Relaxed structures: In0.875Ga0.125As/In0.75Al0.25As0.5P0.5 on InAs(001)

Each layer is strained to the substrate's lattice, and an alloy is one quasirandom cell.

A superlattice of the two layers (Al6As36Ga3In39P12), relaxed in r2SCAN:
96
Lattice="8.6069 0 0 0 8.6069 0 0 0 34.8281" pbc="T T T"
In 8.573 0.037 0.716
In 8.588 4.273 0.699
In 4.334 0.076 0.753
Ga 4.325 4.235 0.757
As 2.238 4.254 2.131
As 2.14 0.043 2.208
As 6.371 4.286 2.167
As 6.464 0.015 2.268
In 2.168 6.436 3.646
In 6.45 2.177 3.747
In 6.439 6.43 3.704
In 2.158 2.168 3.764
As 0.013 6.444 5.185
As 4.289 6.455 5.21
As 4.319 2.149 5.283
As 8.591 2.156 5.276
In 4.322 4.33 6.755
In 8.587 4.334 6.754
In 4.321 8.576 6.766
In 8.584 8.57 6.767
As 2.151 4.304 8.223
As 6.454 4.403 8.31
As 6.441 8.497 8.347
As 2.158 8.603 8.26
In 2.172 2.172 9.749
In 6.44 2.167 9.75
In 2.166 6.432 9.747
Ga 6.435 6.426 9.751
As 8.506 6.44 11.13
As 0.004 2.157 11.23
As 4.397 6.355 11.201
As 4.304 2.249 11.3
Ga 4.326 4.329 12.669
In 8.591 4.329 12.711
In 4.317 8.576 12.667
In 8.594 8.572 12.672
As 2.275 4.343 14.099
As 6.336 4.314 14.127
As 2.155 8.566 14.167
As 6.454 8.593 14.178
In 2.202 2.164 15.614
In 6.409 2.155 15.644
In 2.198 6.44 15.725
In 6.416 6.449 15.682
As 0.005 2.181 17.077
As 4.301 2.051 17.215
As 8.586 6.42 17.174
As 4.333 6.548 17.293
Al 4.328 0.026 18.641
In 8.579 0.036 18.606
In 4.362 4.27 18.664
In 8.541 4.257 18.684
As 2.251 0.013 19.99
As 6.352 0.12 20.088
As 2.16 4.296 20.089
P 6.439 4.183 20.169
Al 6.414 2.193 21.523
In 6.434 6.424 21.471
In 2.181 6.481 21.529
In 2.209 2.133 21.555
P 8.495 2.158 22.757
P 8.594 6.453 22.84
P 4.428 2.169 22.958
As 4.328 6.447 23.067
In 8.537 0.023 24.176
Al 4.378 0.079 24.23
In 8.588 4.284 24.22
Al 4.328 4.231 24.285
As 2.244 0.028 25.508
P 6.359 0.017 25.549
P 2.258 4.276 25.541
P 6.352 4.291 25.575
In 6.439 2.14 26.994
In 2.159 2.181 27.032
In 2.215 6.427 26.989
In 6.394 6.472 26.955
P 8.588 2.155 28.389
As 8.585 6.449 28.418
As 4.314 2.064 28.555
As 4.33 6.546 28.589
Al 4.326 0.023 29.947
In 8.577 0.063 29.876
In 8.527 4.236 29.878
In 4.375 4.285 29.982
As 2.24 0.019 31.281
As 2.118 4.297 31.319
As 6.358 0.121 31.382
P 6.482 4.193 31.438
In 2.181 2.162 32.82
Al 6.434 2.209 32.797
In 6.474 6.422 32.755
In 2.13 6.462 32.783
P 8.495 2.145 34.066
P 4.418 2.266 34.174
P 8.598 6.47 34.178
As 4.309 6.353 34.269
